Relaxed structures from a DFT study of these cases:
- an O vacancy near the interface of amorphous HfO2 on amorphous InGaZn4O7
- an O vacancy with added N near the interface of amorphous HfO2 on amorphous InGaZn4O7

They can include metastable forms and reference structures, such as a clean host or a free molecule. Learned potentials proposed many of the starting structures, and made any amorphous part.

A periodic cell (Ga11Hf40In11NO156Zn44, charge +4, net moment 1 μB), relaxed in HSE06:
263
Lattice="11 0 0 0 11 0 0 0 26.5684" pbc="T T T"
O 4.418 8.637 0.054
O 2.979 6.483 0.626
O 10.959 7.109 0.556
In 1.457 2.549 0.841
O 6.782 8.992 0.89
O 9.729 9.487 0.892
Zn 0.118 10.829 1.021
Zn 7.354 7.139 1.12
O 1.909 10.031 1.153
O 6.183 5.59 1.327
Zn 2.876 8.405 1.338
O 5.17 0.017 1.451
Zn 5.997 1.771 1.463
O 1.332 4.502 1.477
In 8.01 10.496 1.574
Zn 4.405 6.002 1.941
O 10.855 1.592 1.994
Zn 3.318 0.099 2.061
Zn 10.187 7.899 2.199
O 7.818 1.417 2.303
O 2.611 1.866 2.453
O 5.326 3.266 2.452
Zn 5.535 9.208 2.458
O 8.86 4.113 2.663
Zn 6.88 4.36 2.698
Ga 9.3 2.365 2.755
O 8.436 7.236 2.788
O 4.237 7.849 2.765
Zn 1.488 5.182 3.238
O 3.471 5.459 3.628
O 7.056 9.949 3.562
Zn 0.983 1.852 3.7
In 3.734 3.207 3.71
O 0.102 6.48 3.675
O 10.277 9.146 3.926
O 3.985 10.55 3.914
In 9.028 5.67 4.11
Zn 5.772 0.21 4.384
O 1.74 3.521 4.434
Zn 8.194 8.61 4.37
O 9.96 1.866 4.477
Ga 3.711 7.152 4.453
O 7.054 4.86 4.603
O 2.203 8.321 4.58
Zn 10.138 10.927 4.687
Ga 0.413 7.917 4.787
O 5.032 2.075 5
O 1.293 0.298 5.05
Ga 2.749 10.029 5.111
Zn 6.364 3.361 5.519
O 8.239 7.163 5.665
O 5.044 7.412 5.665
Zn 0.979 4.608 5.92
O 9.991 4.909 5.852
Zn 6.488 6.141 6.042
Zn 9.539 3.012 6.081
O 8.959 10.485 6.15
O 6.029 10.853 6.374
O 2.232 5.946 6.476
Ga 1.226 1.319 6.61
O 0.048 7.893 6.577
Zn 5.361 8.992 6.745
Zn 4.695 1.309 6.757
O 7.751 2.419 6.767
O 3.349 9.579 6.816
Ga 7.688 0.514 6.944
O 0.411 2.902 6.934
O 5.391 4.518 6.931
In 9.432 6.516 7.292
Zn 10.178 9.53 7.323
O 2.885 1.171 7.386
Zn 3.697 5.22 7.476
O 0.362 0.113 7.734
Zn 1.841 7.441 7.667
O 7.664 5.492 8.081
In 6.621 3.639 8.445
O 6.354 8.298 8.371
Ga 2.62 10.405 8.36
O 5.263 2.007 8.539
Zn 0.694 3.853 8.69
O 10.752 5.571 8.682
O 9.409 8.355 8.733
O 7.713 0.237 8.757
O 3.552 6.791 8.904
O 1.585 8.93 8.917
O 2.647 4.046 8.986
Zn 3.368 2.263 9.189
Ga 0.299 0.889 9.416
Zn 4.613 8.311 9.411
O 4.222 10.207 9.508
Zn 5.793 0.488 9.6
In 6.705 6.452 9.648
O 2.103 0.726 9.8
O 10.743 2.553 9.796
In 7.719 9.312 9.762
O 5.41 4.835 10.166
In 10.934 8.872 10.226
Zn 8.309 1.317 10.409
O 7.39 3.057 10.424
Ga 10.254 5.866 10.379
O 10.184 10.829 10.353
In 3.377 5.429 10.461
O 8.437 6.109 10.869
O 5.989 8.034 10.897
O 0.463 7.066 11.134
O 6.955 10.931 11.111
O 4.171 1.851 11.189
In 3.338 10.843 11.341
Zn 5.625 3.24 11.426
O 8.953 8.86 11.444
Zn 8.452 4.243 11.58
O 10.459 4.533 11.686
Zn 10.866 2.605 11.751
O 1.656 9.732 11.878
O 2.405 4.543 12.118
Zn 2.085 7.895 12.128
Zn 2.782 2.675 12.249
O 3.753 6.885 12.16
Zn 9.45 10.604 12.181
O 9.178 1.596 12.259
Zn 8.32 7.405 12.493
Ga 5.16 8.033 12.623
O 4.655 9.929 12.778
O 1.163 1.669 12.853
Zn 0.29 5.824 12.92
Zn 6.496 10.727 12.964
O 5.124 3.96 13.261
O 6.595 7.109 13.414
O 8.175 4.138 13.505
Zn 3.555 5.271 13.523
Zn 1.07 10.638 13.572
O 6.658 1.583 13.738
Ga 8.368 2.334 13.768
Zn 6.513 5.151 13.793
O 9.62 6.692 13.796
O 1.395 7.21 13.795
O 10.193 9.986 13.853
O 3.33 2.077 14.153
O 10.955 3.569 14.415
Zn 10.708 8.187 14.447
O 7.237 9.61 14.449
O 4.547 8.117 14.712
Hf 5.14 2.309 14.836
Zn 4.185 10.123 14.843
Hf 1.514 2.251 14.932
N 10.975 4.718 14.878
O 2.268 9.684 14.879
O 9.261 1.557 15.166
O 3.076 5.629 15.372
Hf 2.579 7.625 15.444
Hf 8.8 10.526 15.376
O 0.829 0.624 15.517
Hf 9.025 5.747 15.572
O 6.995 5.803 15.584
Hf 6.477 7.82 15.589
O 4.884 0.601 15.932
O 5.101 3.744 16.147
O 8.578 7.75 16.077
O 0.68 7.919 16.209
O 8.294 3.956 16.333
O 7.575 0.547 16.623
O 1.952 3.203 16.621
O 10.12 9.819 16.616
Hf 1.297 10.165 16.892
O 5.305 6.573 17.077
O 5.936 9.083 17.054
Hf 8.79 2.203 17.218
Hf 3.368 4.623 17.18
O 2.933 8.781 17.159
O 9.959 5.948 17.338
Hf 6.568 4.726 17.477
Hf 10.187 7.94 17.63
Hf 5.901 0.048 17.73
O 1.95 0.674 17.956
O 10.303 3.462 18.116
O 10.144 0.989 18.228
O 7.252 2.851 18.335
O 2.897 6.246 18.26
Hf 4.425 7.91 18.272
Hf 0.912 2.254 18.52
O 4.865 4.284 18.554
O 0.356 9.425 18.657
O 7.674 5.836 18.76
O 8.76 8.644 18.91
O 4.718 9.871 18.973
O 7.456 0.202 19.08
O 2.324 3.794 19.089
O 5.087 1.471 19.205
Hf 9.532 5.037 19.258
O 0.347 6.96 19.379
Hf 9.364 10.593 19.567
O 5.659 7.416 19.845
Hf 4.178 3.198 20.12
Hf 1.847 5.667 20.08
Hf 7.204 1.947 20.335
Hf 7.678 7.664 20.304
O 8.641 3.6 20.392
Hf 1.097 8.753 20.399
O 0.649 1.965 20.494
O 2.828 7.562 20.545
O 2.412 10.299 20.572
Hf 4.366 10.952 20.576
O 10.984 4.669 20.698
O 8.999 1.113 20.822
O 8.993 6.362 20.957
O 5.898 3.387 21.1
O 10.889 10.325 21.059
O 3.332 1.64 21.207
O 3.532 4.943 21.151
O 8.372 9.491 21.283
O 6.157 0.521 21.454
Hf 10.027 2.711 21.584
Hf 4.72 7.389 21.679
Hf 1.574 0.669 21.854
O 4.741 9.434 21.903
O 10.981 7.975 22.071
O 6.736 7.96 22.157
O 1.419 5.951 22.29
Hf 10.244 5.899 22.503
O 5.749 5.859 22.616
O 7.881 2.529 22.669
Hf 6.644 10.012 22.695
O 10.851 1.183 22.931
Hf 9.924 9.808 22.863
O 1.8 3.25 23.019
Hf 6.54 4.045 22.962
O 1.616 9.716 23.044
Hf 2.983 4.708 23.137
O 10.351 3.953 23.169
O 3.566 7.268 23.346
O 8.27 5.407 23.518
Hf 1.543 7.705 23.487
O 4.626 3.476 23.588
O 8.321 10.844 23.56
O 2.348 0.953 23.794
O 8.893 8.196 23.753
Hf 7.14 7.073 24.095
O 5.759 0.619 24.224
Hf 0.576 2.457 24.496
O 10.972 6.692 24.482
O 6.13 8.907 24.471
Hf 7.787 1.471 24.631
Hf 4.006 1.826 24.679
O 10.783 9.656 24.77
Zn 9.181 4.124 24.874
O 2.475 5.669 24.853
O 7.07 3.474 24.993
O 9.546 2.164 25.084
Hf 1.853 10.403 25.116
O 5.62 6.133 25.22
O 2.141 8.372 25.301
Hf 3.924 7.155 25.451
O 2.53 2.846 25.644
O 3.712 0.047 25.709
O 0.078 4.073 25.741
Hf 9.864 8.08 25.666
O 8.19 7.011 25.914
O 0.797 0.924 26.016
Hf 5.601 10.198 26.028
O 7.319 0.405 26.312
O 5.23 2.668 26.308
Zn 5.999 4.524 26.277
Hf 1.124 5.654 26.412

A periodic cell (Ga11Hf40In11O157Zn44), relaxed in r2SCAN:
263
Lattice="11 0 0 0 11 0 0 0 26.5684" pbc="T T T"
O 4.409 8.584 0.079
O 10.957 7.098 0.548
O 2.968 6.433 0.624
In 1.493 2.523 0.83
O 6.765 8.95 0.922
O 9.717 9.475 0.886
Zn 0.123 10.797 1.046
Zn 7.338 7.094 1.122
O 1.899 9.97 1.216
O 6.177 5.533 1.299
Zn 2.886 8.35 1.415
Zn 5.895 1.784 1.455
O 1.289 4.475 1.451
O 5.191 10.963 1.498
In 7.985 10.485 1.606
O 10.852 1.572 1.994
Zn 4.423 5.969 1.966
Zn 3.326 0.042 2.073
Zn 10.156 7.892 2.187
O 7.789 1.432 2.287
O 2.628 1.83 2.444
Zn 5.53 9.123 2.53
O 5.367 3.25 2.558
O 8.884 4.114 2.654
Zn 6.909 4.349 2.7
Ga 9.287 2.352 2.759
O 8.409 7.24 2.781
O 4.223 7.774 2.831
Zn 1.452 5.154 3.212
O 3.437 5.392 3.589
O 0.091 6.483 3.63
O 7.037 9.941 3.582
Zn 0.973 1.819 3.686
In 3.724 3.188 3.748
O 10.259 9.15 3.891
O 3.98 10.537 3.93
In 9.025 5.688 4.117
Zn 5.765 0.22 4.378
O 1.698 3.5 4.413
O 9.945 1.853 4.49
O 2.177 8.322 4.5
Zn 8.201 8.68 4.473
O 7.074 4.86 4.618
Ga 3.606 7.012 4.586
Zn 10.137 10.918 4.696
Ga 0.396 7.925 4.753
O 1.265 0.268 5.031
O 5.029 2.033 5.019
Ga 2.732 9.998 5.106
Zn 6.374 3.334 5.486
O 8.263 7.173 5.669
O 5.052 7.357 5.672
O 10.038 4.929 5.85
Zn 1.033 4.66 5.9
Zn 9.553 3.034 6.092
Zn 6.516 6.113 6.107
O 8.881 10.346 6.069
O 2.382 6.06 6.232
O 5.989 10.812 6.378
Ga 1.192 1.322 6.586
O 0.1 7.902 6.562
O 7.764 2.382 6.723
Zn 5.36 8.942 6.733
Zn 4.696 1.308 6.777
O 3.267 9.429 6.821
Ga 7.682 0.467 6.903
O 0.456 2.955 6.906
O 5.353 4.463 6.892
O 2.861 1.084 7.334
In 9.452 6.531 7.315
Zn 10.179 9.522 7.324
Zn 3.699 5.252 7.449
Zn 1.992 7.628 7.518
O 0.144 0.228 7.66
O 7.622 5.514 8.002
In 6.609 3.625 8.429
O 6.345 8.301 8.361
Ga 2.658 10.424 8.369
O 5.211 1.999 8.55
O 7.712 0.232 8.722
Zn 0.651 3.835 8.694
O 10.713 5.536 8.704
O 9.419 8.354 8.737
O 3.503 6.857 8.813
O 2.612 4.092 8.918
O 1.516 9.034 8.869
Zn 3.342 2.317 9.222
Ga 0.229 0.889 9.384
Zn 4.625 8.326 9.424
O 4.203 10.228 9.519
Zn 5.796 0.484 9.583
In 6.702 6.453 9.648
O 2.048 0.783 9.764
O 10.642 2.553 9.782
In 7.726 9.307 9.784
O 5.358 4.853 10.132
In 10.943 8.875 10.268
Zn 8.322 1.321 10.38
O 7.367 3.057 10.435
In 3.32 5.499 10.419
Ga 10.271 5.855 10.423
O 10.123 10.84 10.362
O 8.435 6.095 10.886
O 5.993 8.084 10.915
O 0.545 7.027 11.107
O 6.949 10.95 11.085
O 4.102 1.945 11.199
Zn 5.594 3.295 11.427
In 3.276 10.9 11.359
O 8.98 8.828 11.494
Zn 8.431 4.223 11.594
Zn 10.792 2.565 11.741
O 10.44 4.497 11.71
O 1.563 9.777 11.9
O 3.769 6.92 12.149
Zn 2.109 7.958 12.099
O 2.357 4.626 12.151
Zn 9.444 10.581 12.232
O 9.131 1.55 12.283
Zn 2.695 2.726 12.26
Zn 8.35 7.349 12.527
Ga 5.169 8.082 12.648
O 4.622 9.994 12.782
O 1.085 1.747 12.91
Zn 0.632 5.578 12.871
Zn 6.466 10.788 12.924
O 5.159 4.049 13.269
O 6.597 7.096 13.431
O 8.173 4.09 13.53
Zn 3.624 5.325 13.523
O 6.563 1.631 13.712
O 1.441 7.21 13.747
Zn 1.043 10.772 13.65
Ga 8.326 2.255 13.811
Zn 6.561 5.174 13.905
O 9.596 6.596 13.856
O 10.221 9.932 13.901
O 3.222 2.385 14.196
Zn 10.74 8.079 14.34
O 7.167 9.618 14.334
O 0.49 4.65 14.698
O 4.562 8.166 14.682
Hf 5.062 2.392 14.82
O 10.503 3.503 14.784
Zn 4.218 10.172 14.825
O 2.271 9.78 14.89
Hf 1.354 2.551 14.97
O 9.209 1.422 15.178
Hf 9.314 5.192 15.315
O 3.134 5.697 15.399
Hf 2.602 7.679 15.389
Hf 8.78 10.304 15.418
Hf 6.59 7.833 15.542
O 0.923 0.828 15.618
O 7.338 5.887 15.612
O 4.856 0.676 15.945
O 5.157 3.836 16.118
O 0.695 7.917 16.145
O 8.508 8.307 16.133
O 8.153 3.729 16.223
O 7.58 0.413 16.649
O 2.045 3.235 16.731
O 10.287 9.945 16.681
Hf 1.346 10.221 16.876
O 5.42 6.564 17.012
O 5.881 9.111 16.994
O 9.825 5.972 17.071
O 2.975 8.774 17.128
Hf 8.777 2.071 17.213
Hf 3.433 4.694 17.198
Hf 6.677 4.748 17.421
Hf 10.171 7.955 17.505
Hf 5.88 0.07 17.718
O 10.315 3.495 18.033
O 1.979 0.659 18.066
Hf 4.513 7.934 18.187
O 10.177 1.006 18.307
O 2.997 6.291 18.341
O 7.296 2.842 18.353
Hf 0.947 2.273 18.502
O 4.945 4.312 18.54
O 0.499 9.257 18.64
O 7.748 5.846 18.753
O 8.827 8.642 18.935
O 4.74 9.876 18.987
O 7.462 0.239 19.097
O 2.346 3.834 19.145
O 5.088 1.493 19.189
Hf 9.638 5.098 19.18
O 0.215 6.684 19.204
Hf 9.346 10.6 19.597
O 5.658 7.414 19.831
Hf 4.214 3.236 20.1
Hf 1.818 5.657 20.117
Hf 7.7 7.667 20.305
Hf 7.246 2.001 20.362
O 8.7 3.638 20.384
Hf 1.141 8.845 20.446
O 0.679 1.986 20.484
O 2.436 10.355 20.633
Hf 4.397 10.988 20.586
O 10.994 4.635 20.738
O 2.732 7.545 20.684
O 9.019 1.135 20.852
O 9.003 6.378 20.96
O 10.888 10.359 21.047
O 5.918 3.429 21.105
O 3.382 1.691 21.21
O 3.534 4.927 21.218
O 8.373 9.51 21.291
O 6.179 0.539 21.461
Hf 10.071 2.753 21.564
Hf 4.721 7.369 21.684
Hf 1.617 0.77 21.905
O 4.754 9.436 21.883
O 10.994 7.951 22.035
O 6.743 7.967 22.16
O 1.407 5.879 22.331
Hf 10.203 5.903 22.526
O 5.764 5.869 22.611
O 7.844 2.532 22.653
Hf 6.645 10.021 22.709
O 10.838 1.136 22.949
O 1.677 3.106 22.871
Hf 9.953 9.854 22.879
Hf 6.538 4.058 22.997
O 1.566 9.703 23.033
Hf 2.885 4.551 23.146
O 10.299 3.94 23.207
O 3.614 7.331 23.375
O 8.28 5.468 23.471
Hf 1.579 7.671 23.452
O 8.326 10.875 23.55
O 4.612 3.451 23.613
O 2.396 0.924 23.828
O 8.896 8.23 23.762
Hf 7.133 7.075 24.107
O 5.751 0.588 24.231
Hf 0.512 2.43 24.516
O 10.973 6.712 24.472
O 6.13 8.898 24.49
Hf 7.758 1.475 24.657
O 2.454 5.656 24.805
O 10.764 9.707 24.802
Hf 4.089 1.848 24.862
Zn 9.135 4.122 24.916
O 7.183 3.546 24.98
O 9.543 2.083 25.121
Hf 1.858 10.387 25.098
O 5.625 6.079 25.225
O 2.128 8.352 25.288
O 2.402 2.933 25.523
Hf 3.928 7.108 25.46
O 10.988 4.099 25.725
Hf 9.864 8.099 25.665
O 3.701 0.013 25.783
O 8.192 7.019 25.917
O 0.824 0.904 26.049
Hf 5.592 10.158 26.069
O 7.331 0.341 26.299
Zn 5.923 4.373 26.286
O 5.112 2.582 26.384
Hf 1.102 5.641 26.387
